Relaxed structures: Fm-3m TiC(100) on Im-3m W(110)

5 cells of TiC(100) on 7 of W(110), with [001] along [1-10]; the film is strained by +3.3% and +2.2% in the plane and −1.1% along its normal. The learned potential PET-MAD placed the film on the substrate, for up to three pairs of terminations. DFT then relaxed up to 6 Å on each side of the interface, with the rest of the substrate held and the rest of the film rigid, and the same atoms of each slab alone.

The interface (30 C, 30 Ti and 42 W atoms), relaxed in r2SCAN+rVV10:
102
Lattice="-3.6475 2.5792 0 -8.2069 -7.7376 0 0 0 38.4" pbc="T T F"
W -10.03 -6.445 7.231
W -7.294 -6.445 7.231
W -8.206 -3.866 7.231
W -5.47 -3.866 7.231
W -6.382 -1.287 7.231
W -3.647 -1.287 7.231
W -4.559 1.292 7.231
W -8.206 -7.736 9.382
W -9.118 -5.157 9.382
W -6.382 -5.157 9.382
W -7.294 -2.578 9.382
W -4.558 -2.578 9.382
W -5.47 0.001 9.382
W -2.734 0.001 9.382
W -7.295 -6.448 11.61
W -8.207 -3.869 11.61
W -5.471 -3.869 11.61
W -6.383 -1.29 11.61
W -3.648 -1.29 11.61
W -4.559 1.29 11.61
W -1.824 1.29 11.61
W -9.13 -5.139 13.846
W -2.757 0.004 13.844
W -0.021 0.015 13.838
W -6.376 -5.151 13.851
W -7.278 -2.586 13.864
W -4.548 -2.593 13.864
W -5.478 -0.009 13.851
W -1.872 1.325 16.045
W -7.321 -6.41 16.067
W -8.197 -3.868 16.091
W -5.428 -3.891 16.11
W -6.351 -1.324 16.107
W -3.65 -1.298 16.091
W -4.606 1.303 16.062
W -0.154 0.099 18.227
W -9.275 -5.165 18.304
W -6.365 -5.232 18.275
W -5.404 0.015 18.265
W -2.787 0.153 18.306
W -7.147 -2.717 18.412
W -4.378 -2.67 18.415
C -9.446 -6.846 19.97
C -9.972 -3.75 20.231
C -4.326 0.355 20.191
C -6.982 -3.129 20.538
C -3.92 -2.667 20.536
Ti -11.145 -5.633 20.616
Ti -8.102 -4.949 20.635
Ti -2.564 -1.007 20.632
Ti -5.138 -4.409 20.684
Ti -5.75 -1.404 20.681
Ti -9.419 -6.862 22.75
C -11.26 -5.559 22.657
C -8.186 -5.047 22.669
C -5.122 -4.498 22.708
Ti -10.002 -3.748 22.72
Ti -6.939 -3.199 22.722
Ti -3.84 -2.685 22.72
C -5.653 -1.381 22.705
C -2.51 -0.891 22.666
Ti -4.338 0.386 22.724
C -9.453 -6.838 24.789
Ti -11.274 -5.548 24.836
Ti -8.179 -5.023 24.834
Ti -5.091 -4.503 24.833
C -10.008 -3.745 24.795
C -6.917 -3.217 24.82
C -3.814 -2.696 24.819
Ti -5.641 -1.412 24.832
Ti -2.531 -0.907 24.835
C -4.347 0.391 24.793
Ti -9.461 -6.831 26.952
C -11.283 -5.545 26.959
C -8.182 -5.029 26.959
C -5.082 -4.513 26.959
Ti -10.009 -3.736 26.952
Ti -6.908 -3.22 26.952
Ti -3.808 -2.704 26.952
C -5.629 -1.418 26.959
C -2.529 -0.902 26.959
Ti -4.355 0.391 26.952
C -9.461 -6.833 29.089
Ti -11.284 -5.541 29.077
Ti -8.184 -5.026 29.077
Ti -5.083 -4.51 29.077
C -10.008 -3.739 29.089
C -6.908 -3.223 29.089
C -3.808 -2.707 29.089
Ti -5.63 -1.415 29.077
Ti -2.53 -0.899 29.077
C -4.355 0.388 29.089
Ti -9.461 -6.832 31.138
Ti -10.008 -3.737 31.138
Ti -6.907 -3.221 31.138
Ti -3.807 -2.705 31.138
Ti -4.354 0.39 31.138
C -11.283 -5.543 31.23
C -8.183 -5.027 31.23
C -5.082 -4.512 31.23
C -5.629 -1.417 31.23
C -2.529 -0.901 31.23

The strained slab of Fm-3m TiC(100) alone (30 C and 30 Ti atoms), relaxed in r2SCAN+rVV10:
60
Lattice="-3.6475 2.5792 0 -8.2069 -7.7376 0 0 0 24" pbc="T T F"
C -9.479 -6.823 6.656
C -10.026 -3.728 6.656
C -6.926 -3.212 6.656
C -3.825 -2.697 6.656
C -4.372 0.398 6.656
Ti -11.303 -5.533 6.751
Ti -8.202 -5.017 6.751
Ti -5.102 -4.501 6.751
Ti -5.649 -1.406 6.751
Ti -2.549 -0.89 6.751
Ti -9.479 -6.822 8.813
C -11.302 -5.534 8.789
C -8.202 -5.018 8.789
C -5.102 -4.502 8.789
Ti -10.026 -3.727 8.813
Ti -6.926 -3.211 8.813
Ti -3.825 -2.696 8.813
C -5.649 -1.407 8.789
C -2.548 -0.891 8.789
Ti -4.373 0.399 8.813
C -9.479 -6.823 10.922
Ti -11.303 -5.533 10.936
Ti -8.202 -5.017 10.936
Ti -5.102 -4.501 10.936
C -10.026 -3.728 10.922
C -6.926 -3.212 10.922
C -3.825 -2.697 10.922
Ti -5.649 -1.406 10.936
Ti -2.549 -0.89 10.936
C -4.372 0.398 10.922
Ti -9.48 -6.822 13.067
C -11.301 -5.536 13.074
C -8.2 -5.02 13.074
C -5.1 -4.504 13.074
Ti -10.027 -3.726 13.067
Ti -6.926 -3.211 13.067
Ti -3.826 -2.695 13.067
C -5.647 -1.409 13.074
C -2.547 -0.893 13.074
Ti -4.373 0.4 13.067
C -9.479 -6.824 15.203
Ti -11.302 -5.532 15.192
Ti -8.202 -5.016 15.192
Ti -5.101 -4.501 15.192
C -10.027 -3.729 15.203
C -6.926 -3.214 15.203
C -3.826 -2.698 15.203
Ti -5.648 -1.406 15.192
Ti -2.548 -0.89 15.192
C -4.373 0.397 15.203
Ti -9.479 -6.823 17.253
C -11.301 -5.534 17.344
C -8.201 -5.018 17.344
C -5.101 -4.503 17.344
Ti -10.026 -3.728 17.253
Ti -6.926 -3.212 17.253
Ti -3.825 -2.696 17.253
C -5.648 -1.408 17.344
C -2.547 -0.892 17.344
Ti -4.372 0.399 17.253
